Relaxed structures from a DFT study of a single Pt adatom at a B step (with a triangular microfacet) of Pt(111)

They can include metastable forms and reference structures, such as a clean host or a free molecule. Learned potentials proposed many of the starting structures, and made any amorphous part.

A clean slab (Pt96, net moment 21.8 μB), relaxed in r2SCAN+rVV10 with the first 48 atoms held:
96
Lattice="11.1036 0 0 0 13.0201 0 0 0 25.1" pbc="T T F"
Pt 0 4.735 2
Pt 2.776 4.735 2
Pt 5.552 4.735 2
Pt 8.328 4.735 2
Pt 1.388 7.102 2.419
Pt 4.164 7.102 2.419
Pt 6.94 7.102 2.419
Pt 9.716 7.102 2.419
Pt 0 9.469 2.837
Pt 2.776 9.469 2.837
Pt 5.552 9.469 2.837
Pt 8.328 9.469 2.837
Pt 1.388 11.836 3.255
Pt 4.164 11.836 3.255
Pt 6.94 11.836 3.255
Pt 9.716 11.836 3.255
Pt 0 1.184 3.674
Pt 2.776 1.184 3.674
Pt 5.552 1.184 3.674
Pt 8.328 1.184 3.674
Pt 1.388 3.551 4.092
Pt 4.164 3.551 4.092
Pt 6.94 3.551 4.092
Pt 9.716 3.551 4.092
Pt 0 5.918 4.511
Pt 2.776 5.918 4.511
Pt 5.552 5.918 4.511
Pt 8.328 5.918 4.511
Pt 1.388 8.286 4.929
Pt 4.164 8.286 4.929
Pt 6.94 8.286 4.929
Pt 9.716 8.286 4.929
Pt 0 10.653 5.348
Pt 2.776 10.653 5.348
Pt 5.552 10.653 5.348
Pt 8.328 10.653 5.348
Pt 1.388 0 5.766
Pt 4.164 0 5.766
Pt 6.94 0 5.766
Pt 9.716 0 5.766
Pt 0 2.367 6.185
Pt 2.776 2.367 6.185
Pt 5.552 2.367 6.185
Pt 8.328 2.367 6.185
Pt 1.388 4.735 6.603
Pt 4.164 4.735 6.603
Pt 6.94 4.735 6.603
Pt 9.716 4.735 6.603
Pt 0 7.148 6.991
Pt 2.776 7.148 6.991
Pt 5.552 7.148 6.991
Pt 8.328 7.148 6.991
Pt 1.388 9.467 7.484
Pt 4.164 9.467 7.484
Pt 6.94 9.467 7.484
Pt 9.716 9.467 7.484
Pt 0 11.822 7.839
Pt 2.776 11.822 7.839
Pt 5.552 11.822 7.839
Pt 8.328 11.822 7.839
Pt 1.388 1.151 8.249
Pt 4.164 1.151 8.249
Pt 6.94 1.151 8.249
Pt 9.716 1.151 8.249
Pt 0 3.517 8.654
Pt 2.776 3.517 8.654
Pt 5.552 3.517 8.654
Pt 8.328 3.517 8.654
Pt 1.388 5.937 8.997
Pt 4.164 5.937 8.997
Pt 6.94 5.937 8.997
Pt 9.716 5.937 8.997
Pt 0 8.404 9.681
Pt 2.776 8.404 9.681
Pt 5.552 8.404 9.681
Pt 8.328 8.404 9.681
Pt 1.388 10.71 10.011
Pt 4.164 10.71 10.011
Pt 6.94 10.71 10.011
Pt 9.716 10.71 10.011
Pt 0 12.989 10.388
Pt 2.776 12.989 10.388
Pt 5.552 12.989 10.388
Pt 8.328 12.989 10.388
Pt 1.388 2.267 10.781
Pt 4.164 2.267 10.781
Pt 6.94 2.267 10.781
Pt 9.716 2.267 10.781
Pt 0 4.544 11.172
Pt 2.776 4.544 11.172
Pt 5.552 4.544 11.172
Pt 8.328 4.544 11.172
Pt 1.388 6.842 11.428
Pt 4.164 6.842 11.428
Pt 6.94 6.842 11.428
Pt 9.716 6.842 11.428

A clean slab (Pt96), relaxed in PBEsol with the first 48 atoms held:
96
Lattice="11.0829 0 0 0 12.9959 0 0 0 25.0533" pbc="T T F"
Pt 0 4.726 1.996
Pt 2.771 4.726 1.996
Pt 5.542 4.726 1.996
Pt 8.312 4.726 1.996
Pt 1.385 7.089 2.414
Pt 4.156 7.089 2.414
Pt 6.927 7.089 2.414
Pt 9.698 7.089 2.414
Pt 0 9.452 2.832
Pt 2.771 9.452 2.832
Pt 5.542 9.452 2.832
Pt 8.312 9.452 2.832
Pt 1.385 11.814 3.249
Pt 4.156 11.814 3.249
Pt 6.927 11.814 3.249
Pt 9.698 11.814 3.249
Pt 0 1.181 3.667
Pt 2.771 1.181 3.667
Pt 5.542 1.181 3.667
Pt 8.312 1.181 3.667
Pt 1.385 3.544 4.085
Pt 4.156 3.544 4.085
Pt 6.927 3.544 4.085
Pt 9.698 3.544 4.085
Pt 0 5.907 4.503
Pt 2.771 5.907 4.503
Pt 5.542 5.907 4.503
Pt 8.312 5.907 4.503
Pt 1.385 8.27 4.92
Pt 4.156 8.27 4.92
Pt 6.927 8.27 4.92
Pt 9.698 8.27 4.92
Pt 0 10.633 5.338
Pt 2.771 10.633 5.338
Pt 5.542 10.633 5.338
Pt 8.312 10.633 5.338
Pt 1.385 0 5.756
Pt 4.156 0 5.756
Pt 6.927 0 5.756
Pt 9.698 0 5.756
Pt 0 2.363 6.173
Pt 2.771 2.363 6.173
Pt 5.542 2.363 6.173
Pt 8.312 2.363 6.173
Pt 1.385 4.726 6.591
Pt 4.156 4.726 6.591
Pt 6.927 4.726 6.591
Pt 9.698 4.726 6.591
Pt 0 7.142 6.985
Pt 2.771 7.142 6.985
Pt 5.542 7.142 6.985
Pt 8.312 7.142 6.985
Pt 1.385 9.455 7.473
Pt 4.156 9.455 7.473
Pt 6.927 9.455 7.473
Pt 9.698 9.455 7.473
Pt 0 11.803 7.824
Pt 2.771 11.803 7.824
Pt 5.542 11.803 7.824
Pt 8.312 11.803 7.824
Pt 1.385 1.151 8.231
Pt 4.156 1.151 8.231
Pt 6.927 1.151 8.231
Pt 9.698 1.151 8.231
Pt 0 3.511 8.634
Pt 2.771 3.511 8.634
Pt 5.542 3.511 8.634
Pt 8.312 3.511 8.634
Pt 1.385 5.927 8.976
Pt 4.156 5.927 8.976
Pt 6.927 5.927 8.976
Pt 9.698 5.927 8.976
Pt 0 8.397 9.663
Pt 2.771 8.397 9.663
Pt 5.542 8.397 9.663
Pt 8.312 8.397 9.663
Pt 1.385 10.705 9.981
Pt 4.156 10.705 9.981
Pt 6.927 10.705 9.981
Pt 9.698 10.705 9.981
Pt 0 12.982 10.362
Pt 2.771 12.982 10.362
Pt 5.542 12.982 10.362
Pt 8.312 12.982 10.362
Pt 1.385 2.281 10.749
Pt 4.156 2.281 10.749
Pt 6.927 2.281 10.749
Pt 9.698 2.281 10.749
Pt 0 4.562 11.131
Pt 2.771 4.562 11.131
Pt 5.542 4.562 11.131
Pt 8.312 4.562 11.131
Pt 1.385 6.848 11.405
Pt 4.156 6.848 11.405
Pt 6.927 6.848 11.405
Pt 9.698 6.848 11.405

A clean slab (Pt96), relaxed in RPBE with the first 48 atoms held:
96
Lattice="11.2939 0 0 0 13.2432 0 0 0 25.5302" pbc="T T F"
Pt 0 4.816 2.034
Pt 2.824 4.816 2.034
Pt 5.647 4.816 2.034
Pt 8.47 4.816 2.034
Pt 1.412 7.224 2.46
Pt 4.235 7.224 2.46
Pt 7.059 7.224 2.46
Pt 9.882 7.224 2.46
Pt 0 9.631 2.886
Pt 2.824 9.631 2.886
Pt 5.647 9.631 2.886
Pt 8.47 9.631 2.886
Pt 1.412 12.039 3.311
Pt 4.235 12.039 3.311
Pt 7.059 12.039 3.311
Pt 9.882 12.039 3.311
Pt 0 1.204 3.737
Pt 2.824 1.204 3.737
Pt 5.647 1.204 3.737
Pt 8.47 1.204 3.737
Pt 1.412 3.612 4.162
Pt 4.235 3.612 4.162
Pt 7.059 3.612 4.162
Pt 9.882 3.612 4.162
Pt 0 6.02 4.588
Pt 2.824 6.02 4.588
Pt 5.647 6.02 4.588
Pt 8.47 6.02 4.588
Pt 1.412 8.428 5.014
Pt 4.235 8.428 5.014
Pt 7.059 8.428 5.014
Pt 9.882 8.428 5.014
Pt 0 10.835 5.439
Pt 2.824 10.835 5.439
Pt 5.647 10.835 5.439
Pt 8.47 10.835 5.439
Pt 1.412 0 5.865
Pt 4.235 0 5.865
Pt 7.059 0 5.865
Pt 9.882 0 5.865
Pt 0 2.408 6.291
Pt 2.824 2.408 6.291
Pt 5.647 2.408 6.291
Pt 8.47 2.408 6.291
Pt 1.412 4.816 6.716
Pt 4.235 4.816 6.716
Pt 7.059 4.816 6.716
Pt 9.882 4.816 6.716
Pt 0 7.279 7.114
Pt 2.824 7.279 7.114
Pt 5.647 7.279 7.114
Pt 8.47 7.279 7.114
Pt 1.412 9.632 7.619
Pt 4.235 9.632 7.619
Pt 7.059 9.632 7.619
Pt 9.882 9.632 7.619
Pt 0 12.024 7.97
Pt 2.824 12.024 7.97
Pt 5.647 12.024 7.97
Pt 8.47 12.024 7.97
Pt 1.412 1.169 8.386
Pt 4.235 1.169 8.386
Pt 7.059 1.169 8.386
Pt 9.882 1.169 8.386
Pt 0 3.574 8.797
Pt 2.824 3.574 8.797
Pt 5.647 3.574 8.797
Pt 8.47 3.574 8.797
Pt 1.412 6.041 9.14
Pt 4.235 6.041 9.14
Pt 7.059 6.041 9.14
Pt 9.882 6.041 9.14
Pt 0 8.563 9.861
Pt 2.824 8.563 9.861
Pt 5.647 8.563 9.861
Pt 8.47 8.563 9.861
Pt 1.412 10.909 10.178
Pt 4.235 10.909 10.178
Pt 7.059 10.909 10.178
Pt 9.882 10.909 10.178
Pt 0 13.221 10.564
Pt 2.824 13.221 10.564
Pt 5.647 13.221 10.564
Pt 8.47 13.221 10.564
Pt 1.412 2.31 10.959
Pt 4.235 2.31 10.959
Pt 7.059 2.31 10.959
Pt 9.882 2.31 10.959
Pt 0 4.626 11.35
Pt 2.824 4.626 11.35
Pt 5.647 4.626 11.35
Pt 8.47 4.626 11.35
Pt 1.412 6.957 11.617
Pt 4.235 6.957 11.617
Pt 7.059 6.957 11.617
Pt 9.882 6.957 11.617
